Relaxed structures: InAs0.3125Sb0.6875/InAs0.4375Sb0.5625 on InAs0.4375Sb0.5625(001)

Each layer is strained to the substrate's lattice, and an alloy is one quasirandom cell.

Bulk InAs0.3125Sb0.6875, strained in its (001) plane (5 As, 16 In and 11 Sb atoms), relaxed in r2SCAN+rVV10:
32
Lattice="8.9576 0 0 0 8.9576 0 0 0 12.8923" pbc="T T T"
In 0.001 4.49 0.828
In 4.366 0.001 0.923
In 4.476 4.477 0.854
In 0.109 8.945 0.9
Sb 2.223 4.491 2.5
Sb 6.734 4.498 2.5
As 2.222 8.934 2.507
Sb 6.731 8.941 2.495
In 2.152 2.146 4.033
In 6.822 2.249 4.14
In 2.232 6.8 4.112
In 6.722 6.711 4.215
As 0.044 2.244 5.647
Sb 4.452 2.242 5.64
As 0.032 6.717 5.64
As 4.444 6.71 5.632
In 0.096 4.487 7.149
In 0.009 8.955 7.087
In 4.376 4.572 7.224
In 4.477 8.858 7.165
As 2.218 4.498 8.768
Sb 6.731 4.497 8.784
Sb 2.223 8.946 8.789
Sb 6.74 8.943 8.782
In 2.239 2.342 10.335
In 2.225 6.622 10.357
In 6.715 2.229 10.45
In 6.728 6.732 10.477
Sb 0.037 2.231 12.082
Sb 4.438 2.232 12.086
Sb 0.039 6.728 12.086
Sb 4.437 6.726 12.09

A superlattice of the two layers (18 As, 48 In and 30 Sb atoms), relaxed in r2SCAN:
96
Lattice="8.9576 0 0 0 8.9576 0 0 0 38.3193" pbc="T T T"
In 0.031 4.419 0.72
In 4.454 4.471 0.842
In 0.074 0.037 0.895
In 4.388 0.007 1.017
Sb 6.762 4.489 2.43
Sb 2.198 4.481 2.476
As 2.191 8.944 2.512
Sb 6.75 8.952 2.549
In 2.146 2.152 4.038
In 6.831 2.283 4.142
In 2.209 6.792 4.092
In 6.743 6.679 4.193
Sb 4.454 2.25 5.63
As 0.031 6.708 5.646
As 4.445 6.7 5.596
As 0.044 2.253 5.655
In 4.477 8.85 7.138
In 0.007 8.954 7.086
In 0.093 4.488 7.157
In 4.378 4.577 7.211
As 2.224 4.499 8.756
Sb 6.726 4.496 8.782
Sb 2.23 8.946 8.781
Sb 6.733 8.941 8.774
In 2.24 2.351 10.326
In 2.23 6.614 10.346
In 6.714 2.228 10.446
In 6.725 6.731 10.471
Sb 0.039 2.244 12.08
Sb 4.436 2.245 12.078
Sb 0.041 6.714 12.07
Sb 4.436 6.714 12.083
In 8.943 4.498 13.74
In 4.348 0.004 13.781
In 4.49 4.477 13.761
In 0.127 8.937 13.761
Sb 6.728 8.934 15.309
Sb 2.226 4.5 15.398
Sb 6.729 4.507 15.444
As 2.225 8.93 15.383
In 2.149 2.141 16.91
In 6.831 2.188 17.004
In 2.251 6.808 17.013
In 6.699 6.78 17.105
As 0.039 2.191 18.518
Sb 4.461 2.198 18.507
As 0.024 6.771 18.504
As 4.448 6.779 18.565
In 0.018 4.491 19.906
In 4.472 4.558 20.026
In 0.066 8.947 20.052
In 4.396 8.903 20.172
Sb 2.204 4.482 21.638
Sb 6.762 4.474 21.649
As 2.194 0.009 21.651
Sb 6.749 8.957 21.714
In 2.167 2.155 23.229
In 2.204 6.818 23.186
In 6.819 2.25 23.386
In 6.743 6.7 23.351
As 0.071 2.226 24.871
Sb 4.435 2.229 24.901
Sb 4.414 6.727 24.91
Sb 0.058 6.724 24.962
In 0.099 0.123 26.49
In 0.113 4.35 26.475
In 4.37 0.004 26.596
In 4.354 4.473 26.578
As 2.199 0.035 28.112
Sb 6.747 0.038 28.091
As 2.198 4.441 28.11
Sb 6.745 4.441 28.089
In 2.149 6.714 29.532
In 2.227 2.242 29.632
In 6.838 6.729 29.706
In 6.718 2.229 29.809
As 0.047 2.231 31.182
As 4.423 2.223 31.169
As 0.068 6.73 31.185
Sb 4.441 6.724 31.191
In 0.025 4.476 32.623
In 0.104 0.008 32.671
In 4.464 4.354 32.722
In 4.36 0.114 32.77
Sb 6.742 0.046 34.272
As 2.201 0.057 34.308
Sb 6.754 4.426 34.342
Sb 2.211 4.44 34.355
In 2.255 6.837 35.812
In 6.694 6.749 35.911
In 2.126 2.137 35.97
In 6.852 2.194 36.065
Sb 0.03 6.766 37.501
As 0.042 2.175 37.619
Sb 4.457 2.18 37.566
Sb 4.44 6.775 37.57
